Relaxed structures: amorphous SiO2/HfO2 with an oxide layer of 75% Mg and 25% U

Each slab has the added oxide between SiO2 below and HfO2 above. Learned potentials melted, quenched and relaxed it. DFT then relaxed only its middle, for up to 12 steps.

A slab (Hf24Mg6O108Si24U2), relaxed in r2SCAN:
164
Lattice="10.5 0 0 0 10.5 0 0 0 29" pbc="T T F"
O 8.038 7.598 5.391
O 9.515 9.741 5.414
O 1.297 8.131 5.477
O 1.598 0.231 5.641
O 1.614 5.299 5.594
O 8.597 4.931 5.777
O 2.584 2.646 5.891
O 6.602 9.758 5.87
Si 8.099 9.102 6.021
Si 0.568 9.525 5.974
Si 1.216 6.733 6.317
O 4.185 0.449 6.352
O 0.085 3.268 6.389
Si 1.607 3.85 6.399
Si 8.619 6.443 6.355
Si 2.69 1.112 6.474
O 10.165 6.702 6.757
Si 9.147 3.828 6.852
O 7.977 2.748 7.018
Si 5.559 10.349 7.01
O 8.351 9.051 7.633
O 0.426 9.484 7.601
O 7.773 6.522 7.728
O 2.138 6.81 7.652
O 6.371 1.012 7.757
O 2.039 4.202 7.917
O 2.243 1.185 8.043
O 9.152 0.88 8.218
Si 7.746 1.691 8.214
O 5.19 9.317 8.242
O 9.245 4.48 8.361
Si 9.56 9.828 8.388
Si 2.451 5.575 8.665
Si 8.066 5.465 8.908
O 4.051 5.562 8.911
O 6.657 4.666 8.988
Si 2.428 1.197 9.656
O 7.442 2.036 9.762
Si 5.394 5.316 9.835
Si 4.85 9.786 9.76
O 3.892 0.579 9.859
O 9.619 9.283 9.915
O 1.637 5.613 10.048
O 1.233 0.258 10.244
O 8.654 6.02 10.273
O 5.974 6.704 10.516
O 1.259 8.125 10.54
O 4.086 8.559 10.46
O 6.187 10.269 10.543
O 2.318 2.534 10.566
Si 0.495 9.509 10.873
Si 6.845 1.186 11.035
O 5.199 4.335 11.103
Mg 9.287 7.573 11.161
Si 1.472 6.669 11.262
Mg 9.512 4.774 11.536
O 5.823 2.104 11.907
O 0.162 3.262 11.923
O 8.096 0.757 11.958
O 7.914 3.676 11.982
O 0.122 6.334 12.047
Si 3.787 8.147 11.995
Si 1.685 2.765 12.093
O 2.871 6.799 12.068
Si 6.418 7.038 12.069
Si 6.307 3.813 12.226
O 7.729 7.978 12.212
O 10.341 9.394 12.323
Mg 9.119 2.268 12.579
O 5.187 7.878 12.747
O 3.015 9.359 12.685
O 1.708 1.318 12.87
O 6.599 5.631 12.85
Mg 8.455 9.648 12.885
O 2.654 3.69 13.033
Mg 4.171 2.472 13.635
O 5.747 3.599 13.784
Hf 2.191 10.36 14.114
O 9.452 1.859 14.393
O 4.197 6.026 14.912
O 8.384 9.96 14.875
O 3.542 0.994 14.95
O 8.252 4.437 15.034
Hf 6.411 5.096 15.008
O 1.308 6.26 14.995
O 0.417 10.088 15.149
Si 9.581 0.544 15.293
O 0.846 3.51 15.267
U 2.382 4.75 15.266
O 6.546 7.154 15.253
O 2.76 8.648 15.442
O 3.773 3.421 15.489
Mg 0.854 8.145 15.774
Hf 9.469 3.465 16.141
Hf 7.545 8.584 16.169
O 5.362 9.3 16.17
U 4.372 7.57 16.274
O 9.346 7.647 16.372
O 9.479 1.294 16.729
Hf 3.291 1.785 16.843
O 6.071 4.733 16.927
O 10.146 5.136 17.128
O 3.238 6.306 17.288
O 1.921 0.545 17.506
O 2.264 3.412 17.513
O 7.371 10.269 17.52
Si 10.021 6.667 17.551
O 0.955 7.471 17.691
O 8.188 3.191 17.776
O 6.569 7.778 17.802
O 4.713 1.052 17.955
O 3.981 8.505 18.378
Hf 5.548 9.822 18.353
Hf 8.253 1.29 18.516
Hf 6.408 3.953 18.759
O 9.223 6.928 18.912
O 4.498 3.752 19.095
Hf 2.384 7.457 19.149
O 9.81 0.439 19.235
Hf 1.201 0.422 19.31
Hf 2.619 3.89 19.417
Hf 7.472 7.374 19.562
O 6.831 2.119 19.691
O 1.804 5.677 19.824
O 1.584 2.251 19.945
O 6.656 5.626 19.859
O 1.526 9.047 19.915
O 6.577 9.183 19.958
O 2.803 0.408 21.587
O 8.054 0.407 21.591
O 2.801 3.908 21.589
O 8.053 3.907 21.593
O 2.804 7.408 21.586
O 8.055 7.406 21.592
O 0.275 0.407 21.78
O 5.526 0.408 21.784
O 0.274 3.908 21.784
O 5.524 3.905 21.783
O 0.275 7.408 21.783
O 5.528 7.406 21.783
Hf 1.389 2.159 22.07
Hf 6.641 2.158 22.076
Hf 1.389 5.659 22.07
Hf 6.64 5.656 22.074
Hf 1.391 9.158 22.068
Hf 6.642 9.157 22.073
Hf 4.054 0.406 23.173
Hf 9.306 0.406 23.174
Hf 4.053 3.905 23.174
Hf 9.304 3.907 23.177
Hf 4.054 7.406 23.17
Hf 9.305 7.407 23.176
O 2.758 2.159 23.545
O 2.757 5.662 23.544
O 8.008 5.659 23.55
O 2.759 9.161 23.543
O 8.009 9.16 23.549
O 5.2 2.156 23.6
O 8.01 2.159 23.551
O 10.452 2.156 23.597
O 5.199 5.655 23.596
O 10.451 5.658 23.598
O 5.2 9.156 23.596
O 10.452 9.157 23.596

A slab (Hf24Mg6O108Si24U2), relaxed in r2SCAN:
164
Lattice="10.5 0 0 0 10.5 0 0 0 29" pbc="T T F"
O 3.55 8.438 5.4
O 6.117 7.909 5.461
O 8.722 7.001 5.632
O 0.806 8.001 5.594
O 2.307 5.9 5.841
Si 2.321 7.546 6.022
O 5.354 0.035 6.059
O 6.654 5.325 6.102
Si 4.986 8.916 6.086
Si 7.18 6.887 6.192
O 6.625 2.439 6.463
Si 10.06 7.42 6.498
O 7.717 10.283 6.927
Si 6.469 0.862 6.984
O 0.992 3.598 7.035
Si 6.401 3.985 7.044
Si 1.484 5.181 7.089
O 0.138 6.085 7.259
O 9.618 8.591 7.55
O 4.889 4.062 7.614
O 2.421 7.739 7.636
O 7.299 7.582 7.677
O 4.834 8.659 7.692
Si 8.091 9.01 7.915
O 7.447 4.266 8.244
O 2.571 5.163 8.315
Si 1.266 2.675 8.369
O 0.709 1.144 8.482
Si 3.432 8.661 8.487
O 2.777 10.134 8.479
O 6.251 1.048 8.608
O 2.889 2.609 8.56
Si 3.678 4.028 8.681
O 7.834 9.553 9.391
Si 1.571 0.138 9.49
O 0.586 3.45 9.626
O 9.382 5.691 9.647
Si 8.07 4.69 9.691
Si 6.654 0.069 9.859
O 3.446 8.103 10.007
O 4.282 4.479 10.104
O 0.61 9.511 10.142
O 5.441 9.611 10.31
O 8.592 3.293 10.391
O 6.995 5.44 10.648
O 1.601 5.949 10.72
O 2.259 0.887 10.785
Si 10.12 3.307 10.945
Si 10.44 5.997 10.881
Si 4.516 8.599 11.141
O 7.089 0.894 11.161
O 5.122 7.11 11.509
O 10.128 7.436 11.461
Si 10.466 9.03 11.598
U 3.272 5.186 11.685
O 0.206 2.081 11.8
O 2.594 3.269 11.765
O 10.238 4.681 11.831
O 9.015 9.701 11.806
Si 1.808 1.841 12.033
Si 6.331 6.076 11.991
Si 7.918 0.221 12.432
O 3.95 9.32 12.438
O 5.293 4.879 12.564
O 0.895 9.326 12.854
O 7.239 6.647 13.121
O 8.615 1.321 13.312
O 6.822 9.819 13.264
Mg 5.084 0.127 13.432
O 2.558 5.358 13.423
O 2.12 1.435 13.554
Mg 2.523 9.145 13.83
O 4.865 2.043 13.909
Mg 5.957 3.632 13.952
Mg 7.371 8.189 14.306
Mg 9.743 0.35 14.535
O 3.449 7.465 14.779
O 9.172 8.804 14.903
O 3.81 10.336 15.036
Hf 3.398 1.803 15.16
O 7.332 3.339 15.272
Hf 3.356 5.601 15.348
O 5 4.555 15.452
O 10.252 3.328 15.638
O 0.837 10.069 15.64
O 2.35 3.71 15.739
Si 0.011 8.623 15.727
O 0.947 7.317 15.769
Si 8.727 2.746 15.899
O 6.058 7.993 15.897
O 8.787 1.169 15.996
Mg 4.256 8.716 15.951
O 4.659 2.236 16.88
Hf 6.184 3.563 17.082
O 2.352 1.591 17.231
U 1.008 3.512 17.341
O 8.337 6.288 17.305
O 8.435 3.502 17.388
O 2.939 5.834 17.364
O 10.33 8.747 17.418
O 0.265 5.39 17.53
O 2.622 8.883 17.515
Hf 6.681 7.234 17.596
O 10.464 1.757 17.746
Hf 1.095 0.04 17.798
O 5.747 5.419 17.768
Hf 1.264 7.123 17.841
O 7.42 9.274 17.811
O 6.963 1.654 17.91
Si 6.718 0.138 18.371
O 5.119 10.453 18.674
Hf 3.798 1.994 18.769
O 5.002 7.44 18.885
Hf 8.841 2.175 19.041
Hf 4.114 5.42 19.024
Hf 9.074 5.414 18.966
O 5.022 3.542 19.076
O 2.544 3.667 19.09
Hf 9.092 8.808 19.141
O 10.304 3.682 19.223
Hf 3.736 8.923 19.189
O 10.307 7.133 19.319
O 10.309 10.391 19.324
O 2.561 0.239 19.458
O 7.76 3.812 19.642
O 2.527 7.192 19.557
O 7.71 7.207 19.584
O 7.744 0.236 19.654
O 3.648 1.969 21.21
O 8.897 1.966 21.208
O 3.649 5.458 21.208
O 8.897 5.463 21.207
O 3.651 8.959 21.204
O 8.903 8.961 21.207
O 1.118 1.962 21.399
O 6.368 1.963 21.402
O 1.119 5.461 21.399
O 6.37 5.461 21.404
O 1.123 8.962 21.406
O 6.374 8.96 21.396
Hf 2.235 0.213 21.689
Hf 7.486 0.213 21.684
Hf 2.238 3.712 21.69
Hf 7.487 3.712 21.69
Hf 2.238 7.21 21.686
Hf 7.49 7.211 21.69
Hf 4.9 1.962 22.795
Hf 10.149 1.962 22.793
Hf 4.9 5.46 22.796
Hf 10.151 5.461 22.793
Hf 4.903 8.959 22.788
Hf 10.15 8.961 22.795
O 0.794 0.213 23.218
O 3.603 0.214 23.159
O 6.045 0.209 23.209
O 8.851 0.215 23.161
O 0.798 3.709 23.216
O 3.605 3.719 23.169
O 6.049 3.708 23.22
O 8.855 3.719 23.166
O 0.8 7.209 23.216
O 3.607 7.212 23.158
O 6.05 7.213 23.216
O 8.857 7.214 23.165

A slab (Hf24Mg6O108Si24U2), relaxed in r2SCAN:
164
Lattice="10.5 0 0 0 10.5 0 0 0 29" pbc="T T F"
O 10.174 3.996 5.394
O 0.719 6.55 5.462
O 10.313 9.225 5.555
O 7.575 3.194 5.696
O 9.475 1.37 5.786
O 2.319 4.42 5.773
O 6.128 1.006 5.872
O 4.923 3.544 6.047
Si 0.816 5 6.027
Si 9.132 2.937 6.103
Si 0.765 8.012 6.166
O 2.261 8.677 6.226
O 4.152 6.164 6.315
Si 10.264 0.127 6.439
Si 6.217 2.586 6.373
O 5.412 8.695 6.449
Si 3.755 4.588 6.546
O 3.888 0.28 6.626
O 1.303 0.606 6.655
Si 5.433 10.312 6.767
Si 2.505 10.096 7.028
Si 4.936 7.294 7.192
O 0.504 5.069 7.625
O 6.242 6.45 7.639
O 9.269 3.171 7.707
O 0.287 7.834 7.71
O 9.679 10.195 7.902
O 6.409 2.52 7.999
O 3.454 4.271 8.109
O 8.171 8.088 8.06
O 6.099 10.469 8.249
Si 9.75 4.507 8.492
O 4.032 7.667 8.496
Si 9.619 8.668 8.46
O 8.523 5.543 8.618
Si 7.463 6.754 8.632
O 2.544 9.824 8.62
Si 6.594 1.3 9.06
Si 3.397 8.763 9.524
O 8.034 0.988 9.71
Si 3.213 4.169 9.665
O 2.103 3.014 9.881
O 10.171 4.129 9.969
O 9.775 8.496 10.048
O 6.888 6.852 10.13
O 2.659 5.562 10.171
O 0.002 1.598 10.369
O 5.63 1.609 10.365
O 4.551 3.894 10.506
O 2.367 8.054 10.527
O 4.544 9.425 10.487
Si 0.676 3.046 10.613
Si 9.048 1.226 10.95
O 0.447 6.379 11.167
Si 2.055 6.609 11.182
Si 4.851 2.598 11.428
Si 10.011 7.654 11.405
Si 7.051 6.946 11.729
O 9.227 10.404 11.903
O 8.465 2.308 11.99
Si 5.111 9.372 12.011
O 8.628 7.166 12.074
O 3.513 2.174 12.212
O 0.728 3.475 12.171
O 6.244 8.25 12.18
O 0.451 8.536 12.418
O 6.489 5.657 12.501
O 5.939 3.064 12.604
O 5.634 0.22 12.739
O 2.623 6.498 12.692
O 1.269 0.552 12.809
Si 0.032 10.053 12.85
O 3.87 9.023 13.027
Mg 7.074 1.459 13.112
Mg 9.422 3.495 13.23
Hf 1.915 2.392 13.537
Si 6.274 4.42 13.547
Mg 4.199 0.17 14.202
O 7.739 4.105 14.227
U 2.534 7.917 14.265
O 9.988 9.761 14.35
O 10.392 2.265 14.393
O 5.088 4.594 14.598
O 2.154 3.984 14.804
O 3.259 1.699 14.926
O 7.65 1.099 14.964
O 2.351 9.665 15.076
O 1.271 6.942 15.266
Hf 9.661 0.79 15.447
O 4.119 7.66 15.678
Hf 3.801 3.578 15.947
O 5.044 10.305 15.99
Mg 7.958 4.256 16.235
Mg 1.276 5.19 16.151
O 5.73 2.678 16.267
Mg 2.554 0.636 16.544
O 9.914 4.6 16.484
O 0.577 0.992 16.842
U 6.576 0.966 16.816
O 3.142 5.123 17.08
O 8.64 0.148 17.23
Hf 4.685 8.599 17.303
O 3.054 2.349 17.499
O 8.102 2.648 17.687
O 7.82 5.626 17.727
O 2.988 9.544 17.759
O 6.578 9.297 17.868
Hf 9.924 1.461 18.443
Hf 9.808 4.969 18.387
O 0.974 6.019 18.369
O 5.01 6.924 18.513
O 5.886 1.346 18.621
O 0.356 3.247 18.75
O 10.309 9.262 18.82
Hf 2.897 5.955 18.932
Hf 8.342 9.38 19.037
Hf 2.282 2.408 19.347
Hf 6.711 6.064 19.299
O 5.795 4.298 19.386
Hf 1.791 9.569 19.427
Hf 6.986 2.811 19.493
O 0.827 0.927 19.651
O 8.432 0.813 19.81
O 8.139 7.563 19.798
O 2.82 7.8 19.824
O 3.195 0.683 19.903
O 3.058 4.226 19.865
O 8.448 4.271 19.879
O 1.884 2.5 21.509
O 7.135 2.502 21.513
O 1.875 5.986 21.512
O 7.125 5.986 21.513
O 1.882 9.49 21.511
O 7.134 9.49 21.511
O 4.409 2.495 21.706
O 9.658 2.492 21.703
O 4.401 5.994 21.712
O 9.652 5.988 21.708
O 4.404 9.491 21.707
O 9.658 9.486 21.7
Hf 3.294 0.744 21.995
Hf 8.545 0.739 21.994
Hf 3.288 4.242 21.998
Hf 8.535 4.239 21.999
Hf 3.288 7.741 21.999
Hf 8.54 7.737 21.996
Hf 0.625 2.491 23.091
Hf 5.877 2.494 23.096
Hf 0.621 5.986 23.095
Hf 5.872 5.991 23.099
Hf 0.624 9.487 23.091
Hf 5.874 9.491 23.093
O 1.916 0.743 23.46
O 4.728 0.743 23.521
O 7.168 0.743 23.46
O 9.977 0.737 23.518
O 1.912 4.24 23.469
O 4.721 4.242 23.527
O 7.162 4.242 23.474
O 9.97 4.238 23.525
O 1.912 7.739 23.466
O 4.723 7.746 23.529
O 7.165 7.739 23.464
O 9.973 7.74 23.524

A slab (Hf24Mg6O108Si24U2), relaxed in r2SCAN:
164
Lattice="10.5 0 0 0 10.5 0 0 0 29" pbc="T T F"
O 3.506 0.895 5.346
O 6.03 0.002 5.473
O 0.724 1.404 5.497
O 8.492 1.073 5.574
O 3.828 8.836 5.785
Si 4.524 10.298 6.009
Si 2.151 1.126 6.229
O 1.508 7.546 6.347
Si 7.138 0.727 6.419
Si 9.848 1.529 6.354
O 7.426 4.479 6.403
O 4.62 3.964 6.458
O 1.972 4.996 6.555
O 9.909 5.659 6.637
O 9.697 3.078 6.76
Si 2.565 8.672 6.83
O 6.497 2.115 6.99
Si 0.924 6.165 7.021
O 1.912 10.171 6.951
O 2.488 2.455 7.125
Si 6.124 3.7 7.061
Si 3.104 3.962 7.126
Si 8.919 4.444 7.108
O 4.598 0.019 7.647
O 7.571 10.186 7.603
O 9.974 0.565 7.667
O 3.237 8.404 8.304
Si 8.942 10.105 8.485
O 6.092 4.233 8.605
O 3.309 4.565 8.591
O 0.801 6.593 8.59
O 8.658 4.427 8.727
O 9.435 8.549 8.719
Si 4.135 9.627 8.932
Si 7.384 4.001 9.564
Si 0.05 7.683 9.578
O 3.208 0.196 9.699
O 7.539 2.446 9.938
O 8.907 0.189 10.014
O 5.158 8.993 10.005
Si 2.684 4.145 10.058
O 1.137 3.847 10.216
O 0.946 8.726 10.365
O 3.508 2.771 10.491
O 9.753 6.81 10.766
Si 3.114 1.259 10.894
Si 8.165 1.33 10.901
O 7.458 4.863 10.924
O 3.099 5.348 11.094
O 5.728 6.762 11.135
Si 4.978 8.16 11.391
O 1.636 1.154 11.534
O 6.896 0.646 11.585
Mg 0.502 2.777 11.631
Mg 0.525 10.066 11.611
Si 6.378 5.526 11.886
O 3.497 7.802 11.901
O 4.254 0.77 11.961
O 9.261 1.839 11.966
O 5.434 4.243 12.311
Si 2.787 6.379 12.282
Si 10.181 6.964 12.311
Si 5.663 0.189 12.472
O 1.251 6.755 12.54
O 5.642 9.08 12.561
O 9.78 8.535 12.774
O 6.957 6.127 13.287
O 9.504 5.953 13.385
O 0.594 3.099 13.627
O 3.308 5.76 13.697
O 3.351 2.874 13.82
O 0.14 0.148 13.939
O 5.769 0.996 13.887
Mg 9.373 1.878 13.999
U 5.446 3.099 13.991
O 7.542 3.284 14.063
Si 9.479 9.46 14.095
O 8.09 10.216 14.223
Si 1.892 3.134 14.532
U 8.068 5.311 14.79
O 5.563 4.865 15.182
O 4.144 7.597 15.45
O 9.968 8.857 15.532
O 1.926 1.856 15.618
Hf 3.758 5.664 15.616
Mg 3.791 1.005 15.7
O 2.106 4.288 15.689
O 2.582 9.818 15.658
Mg 7.022 10.454 15.842
O 5.166 2.422 15.852
O 9.186 4.275 15.87
Hf 0.665 0.115 16.021
O 8.143 6.875 16.037
O 5.125 10.065 15.983
O 9.628 1.519 16.06
Si 3.949 9.007 16.133
O 7.145 1.369 17.366
Hf 9.147 7.921 17.45
O 7.693 9.323 17.42
Hf 2.081 2.944 17.503
O 3.924 4.007 17.498
Hf 8.918 2.735 17.582
O 3.303 6.398 17.57
O 0.445 6.718 17.561
O 7.246 3.897 17.655
O 0.392 9.261 17.693
O 3.668 1.442 17.82
O 0.272 3.801 17.778
O 3.663 8.943 17.762
O 1.085 1.191 17.935
Hf 5.589 2.71 17.939
Hf 1.969 7.804 18.269
O 8.813 6.436 18.834
Hf 7.341 0 19.033
O 9.06 1.27 19.064
Hf 0.046 5.342 19.11
Hf 3.626 5.18 19.18
Hf 4.056 10.428 19.186
Hf 0.149 0.035 19.268
Mg 7.437 5.048 19.291
O 5.649 1.29 19.399
O 2.188 3.83 19.504
O 9.091 3.957 19.645
O 5.464 4.214 19.565
O 9.08 9.227 19.617
O 5.639 9.276 19.618
O 1.946 6.482 19.703
O 2.084 9.453 19.668
O 0.322 5.19 21.284
O 3.807 5.191 21.284
O 7.311 5.189 21.28
O 0.32 10.441 21.288
O 3.815 10.439 21.291
O 7.319 10.44 21.293
O 0.321 2.663 21.486
O 3.818 2.663 21.484
O 7.323 2.664 21.481
O 0.315 7.915 21.479
O 3.814 7.914 21.485
O 7.316 7.914 21.476
Hf 2.069 3.781 21.772
Hf 5.569 3.78 21.766
Hf 9.072 3.778 21.768
Hf 2.065 9.031 21.772
Hf 5.566 9.031 21.776
Hf 9.067 9.031 21.771
Hf 0.321 1.192 22.875
Hf 3.82 1.194 22.875
Hf 7.321 1.197 22.875
Hf 0.315 6.445 22.869
Hf 3.812 6.442 22.869
Hf 7.314 6.444 22.864
O 2.065 5.152 23.246
O 5.562 5.151 23.235
O 9.065 5.153 23.235
O 2.067 10.4 23.247
O 5.569 10.401 23.248
O 9.074 10.401 23.245
O 2.071 2.343 23.302
O 5.572 2.344 23.295
O 9.07 2.344 23.302
O 2.061 7.594 23.299
O 5.567 7.591 23.297
O 9.062 7.593 23.296

A slab (Hf24Mg6O108Si24U2), relaxed in r2SCAN:
164
Lattice="10.5 0 0 0 10.5 0 0 0 29" pbc="T T F"
O 4.682 3.587 5.41
O 3.889 1.062 5.494
O 7.399 4.626 5.522
O 5.248 6.187 5.487
O 4.439 8.883 5.584
O 2.062 2.992 5.847
O 0.279 1.008 5.926
Si 5.783 4.693 5.905
Si 3.622 2.554 6.133
O 9.86 3.636 6.098
O 8.658 9.953 6.183
O 9.553 6.292 6.256
Si 5.192 7.603 6.282
Si 4.602 10.347 6.291
Si 0.587 2.57 6.418
Si 8.778 4.847 6.422
O 6.201 0.14 6.459
O 6.732 8.081 6.559
O 0.325 8.695 6.693
Si 10.162 10.208 6.724
Si 7.301 9.563 6.961
Si 10.303 7.266 7.347
O 5.727 4.439 7.498
O 4.367 7.405 7.652
O 3.867 2.398 7.753
O 4.069 10.345 7.836
O 0.714 2.523 8.034
O 8.222 4.952 7.969
O 1.017 6.368 7.963
O 10.142 0.188 8.278
O 9.318 7.638 8.591
O 7.586 9.566 8.564
Si 6.739 4.906 8.655
Si 4.22 1.172 8.778
Si 10.347 1.604 9.045
O 5.86 1.419 9.09
Si 4.479 6.776 9.126
O 8.685 1.996 9.243
O 3.183 5.841 9.344
O 5.921 6.068 9.368
Si 1.623 6.374 9.515
Si 8.486 8.647 9.51
Si 7.157 2.082 9.814
O 6.845 3.758 9.831
O 3.349 1.035 10.095
O 4.52 7.934 10.278
O 0.625 1.41 10.421
O 0.818 5.192 10.351
O 1.604 7.734 10.375
O 7.471 7.783 10.378
O 9.359 9.524 10.544
Mg 1.763 10.365 10.855
O 6.981 1.898 11.412
Mg 2.981 2.441 11.419
O 4.509 3.745 11.722
Si 0.826 4.792 11.921
O 7.54 5.66 11.897
Si 7.479 7.258 11.894
Si 4.558 7.814 11.89
Hf 6.551 3.972 12.053
Si 9.573 9.315 12.142
O 2.273 4.099 12.283
O 3.705 6.456 12.305
O 10.127 3.794 12.353
Mg 1.76 7.677 12.421
O 3.654 9.092 12.437
O 0.678 9.361 12.428
O 6.05 7.803 12.495
O 8.823 7.921 12.537
O 2.382 0.92 12.623
Si 3.837 4.843 12.884
O 0.798 6.055 12.908
O 9.057 0.081 12.987
Mg 7.475 1.173 13.211
O 7.811 3.195 13.407
Si 3.499 10.494 13.414
Mg 0.389 0.821 13.539
O 5.449 4.835 13.552
O 4.868 0.804 13.712
Si 9.308 3.704 13.792
O 9.964 2.397 14.533
O 3.27 4.918 14.482
O 1.991 7.469 14.533
O 9.367 5.099 14.592
O 7.662 8.297 14.801
O 2.879 10.024 14.796
O 7.191 0.496 15.047
U 1.253 5.735 15.209
O 0.227 0.166 15.444
Mg 8.389 6.451 15.632
Hf 5.387 1.294 15.717
O 6.358 3.017 15.671
Hf 5.203 4.571 15.671
O 0.827 4.003 15.849
O 10.058 8.036 15.783
Hf 1.418 9.045 15.797
O 6.416 6.167 15.891
U 8.437 9.531 15.939
O 3.898 2.729 16.169
Hf 0.01 2.02 16.556
O 1.566 6.573 16.944
O 5.465 0.198 17.312
O 9.002 0.594 17.333
O 1.75 1.829 17.392
O 7.728 8.343 17.381
O 2.098 9.61 17.437
Si 3.016 2.849 17.565
O 8.476 5.679 17.557
O 2.449 4.338 17.731
O 5.29 4.934 17.699
Hf 6.578 6.598 17.912
O 9.669 2.895 18.211
O 5.363 7.975 18.65
O 4.076 2.55 18.773
Hf 1.927 5.819 19.035
Hf 8.793 4.543 19.127
Hf 5.342 9.835 19.121
Hf 8.688 1.285 19.249
O 7.318 2.941 19.305
O 1.676 7.754 19.255
Hf 5.36 3.909 19.418
Hf 1.704 9.664 19.351
O 7.096 0.194 19.741
O 10.491 0.325 19.738
O 0.071 5.335 19.723
O 6.978 5.516 19.711
O 3.713 5.351 19.849
O 3.539 10.409 19.765
O 1.822 4.139 21.45
O 5.321 4.139 21.449
O 1.831 9.389 21.446
O 8.827 9.391 21.447
O 8.816 4.141 21.452
O 5.333 9.389 21.45
O 1.824 1.418 21.64
O 5.325 1.417 21.646
O 8.824 1.421 21.643
O 1.825 6.668 21.644
O 5.327 6.668 21.646
O 8.826 6.668 21.645
Hf 0.074 0.306 21.925
Hf 3.575 0.304 21.93
Hf 7.075 0.304 21.933
Hf 0.074 5.555 21.932
Hf 3.575 5.555 21.93
Hf 7.074 5.553 21.934
Hf 1.822 2.89 23.033
Hf 5.322 2.892 23.035
Hf 8.821 2.891 23.036
Hf 1.828 8.142 23.032
Hf 5.33 8.142 23.036
Hf 8.828 8.142 23.033
O 0.067 4.186 23.406
O 3.57 4.189 23.407
O 7.065 4.186 23.41
O 0.077 9.438 23.399
O 3.579 9.44 23.407
O 7.081 9.438 23.409
O 0.074 1.743 23.456
O 3.569 1.747 23.455
O 7.073 1.744 23.46
O 0.079 6.996 23.46
O 3.577 6.998 23.455
O 7.079 6.994 23.461

A slab (Hf24Mg6O108Si24U2), relaxed in r2SCAN:
164
Lattice="10.5 0 0 0 10.5 0 0 0 29" pbc="T T F"
O 6.337 0.711 5.44
O 6.951 3.549 5.37
O 4.456 2.57 5.741
O 8.089 6.135 5.696
O 9.718 8.455 5.753
Si 6.037 2.273 5.881
O 7.079 8.586 5.922
O 1.895 8.942 5.904
O 0.237 0.528 6.047
Si 7.242 4.876 6.342
Si 8.378 7.651 6.288
Si 0.393 9.435 6.346
O 2.039 2.406 6.377
O 3.613 6.975 6.432
O 4.548 9.423 6.412
Si 6.135 9.835 6.361
O 5.799 5.492 6.736
Si 3.227 8.515 6.759
O 9.952 2.892 6.868
Si 0.662 1.818 6.953
Si 3.451 2.865 6.996
O 3.433 4.455 7.278
Si 4.321 5.8 7.302
O 6.229 2.314 7.479
O 8.01 4.345 7.687
O 8.595 7.397 7.875
O 6.647 10.227 7.859
O 0.296 9.447 7.959
Si 8.977 3.139 8.151
O 2.76 8.645 8.333
O 3.767 2.085 8.414
Si 6.831 1.205 8.48
O 0.946 1.65 8.564
O 8.358 1.677 8.582
O 4.397 6.359 8.799
Si 1.286 8.733 9.021
O 0.512 7.299 9.197
Si 9.344 7.33 9.318
O 9.842 3.538 9.445
O 5.168 4.151 9.506
Si 4.729 2.655 9.594
O 5.941 1.494 9.845
Si 0.523 2.51 9.867
O 8.758 8.677 10.076
O 1.777 3.455 10.242
O 8.905 6.074 10.215
Si 4.894 5.788 10.287
O 1.57 9.466 10.415
O 6.415 5.697 10.889
O 10.46 1.503 10.985
O 4.715 7.412 11.024
O 4.013 2.455 11.09
O 3.637 5.135 11.258
Si 2.906 3.697 11.356
Si 7.898 5.887 11.507
Si 8.133 8.886 11.56
O 6.525 9.495 11.558
O 3.956 9.933 11.744
Mg 5.391 1.008 11.817
Si 5.082 8.659 11.899
Si 2.271 9.451 11.885
O 7.973 7.417 12.234
O 9.121 10.001 12.232
Si 10.334 0.628 12.349
O 8.275 4.688 12.473
O 2.349 8.08 12.619
O 1.321 0.03 12.666
O 2.158 3.403 12.75
Mg 8.247 2.941 13.224
O 6.374 1.882 13.261
O 9.863 1.679 13.478
O 5.148 8.405 13.524
Mg 2.953 6.677 13.657
O 3.966 4.899 14.178
O 1.456 5.696 14.511
U 2.194 3.844 14.76
O 4.061 2.03 15.147
O 1.571 1.468 15.223
Hf 6.206 1.921 15.211
O 8.153 2.467 15.189
O 0.3 3.667 15.521
Hf 9.941 1.673 15.64
O 3.737 7.235 15.554
U 5.054 8.7 15.62
O 9.418 10.252 15.704
O 9.614 7.467 15.807
O 3.434 10.017 15.778
O 6.23 10.403 15.838
Si 2.985 1.091 15.927
Hf 4.842 5.323 15.958
Mg 10.47 5.776 15.951
O 6.202 6.973 16.036
O 6.055 3.765 16.089
O 3.008 4.441 16.546
Si 9.45 8.855 16.519
O 2.757 1.462 17.494
O 8.022 8.796 17.497
O 0.07 1.769 17.685
O 0.098 9.11 17.701
O 5.422 1.714 17.837
O 7.864 1.769 17.796
O 0.17 5.125 17.787
O 5.321 8.765 17.802
O 7.821 5.277 17.88
O 5.24 5.384 17.97
Mg 1.268 3.497 18.144
Hf 6.781 0.063 18.193
Hf 6.751 3.522 18.224
Hf 6.807 6.986 18.182
Mg 1.309 0.16 18.276
O 2.967 3.505 19.234
O 3.058 6.981 19.206
Hf 4.022 1.682 19.273
Hf 9.495 5.304 19.331
O 2.99 10.322 19.335
Hf 9.374 1.788 19.387
Hf 3.946 5.23 19.51
O 8.266 7.139 19.501
Hf 4.057 8.652 19.499
Hf 9.58 8.726 19.461
O 8.239 10.446 19.529
O 8.232 3.51 19.587
O 5.518 0.008 19.812
O 5.472 3.51 19.824
O 0.232 0.065 19.907
O 0.218 3.457 19.87
O 0.198 7.05 19.915
O 5.586 7.08 19.863
O 4.346 1.768 21.516
O 9.597 1.768 21.509
O 4.346 5.267 21.516
O 9.597 5.268 21.51
O 4.347 8.767 21.515
O 9.598 8.767 21.511
O 1.624 1.763 21.711
O 6.872 1.763 21.711
O 1.625 5.263 21.709
O 6.873 5.264 21.71
O 1.626 8.763 21.707
O 6.875 8.762 21.712
Hf 0.513 0.013 21.995
Hf 5.762 0.012 22
Hf 0.512 3.513 21.994
Hf 5.761 3.513 22
Hf 0.512 7.013 21.994
Hf 5.761 7.013 22
Hf 3.097 1.761 23.1
Hf 8.35 1.762 23.095
Hf 3.096 5.262 23.1
Hf 8.349 5.263 23.096
Hf 3.097 8.761 23.099
Hf 8.35 8.761 23.098
O 1.952 0.012 23.522
O 4.393 0.015 23.472
O 7.204 0.012 23.523
O 9.644 0.017 23.468
O 1.952 3.514 23.522
O 4.393 3.515 23.474
O 7.204 3.513 23.522
O 9.644 3.514 23.466
O 1.951 7.012 23.521
O 4.393 7.016 23.474
O 7.204 7.012 23.524
O 9.645 7.016 23.468
